Relaxed structures: bilayer MnAs2Te4

The layers stand free in vacuum.

One layer alone (2 As, 1 Mn and 4 Te atoms), relaxed in r2SCAN+rVV10:
7
Lattice="4.0613 0 0 -2.0306 3.5172 0 0 0 37.8" pbc="T T F"
Te 2.031 1.172 20.48
As 0 2.345 22.014
Te 0 0 23.935
Mn 2.031 1.172 25.572
Te 0 2.345 27.208
As 0 0 29.13
Te 2.031 1.172 30.663
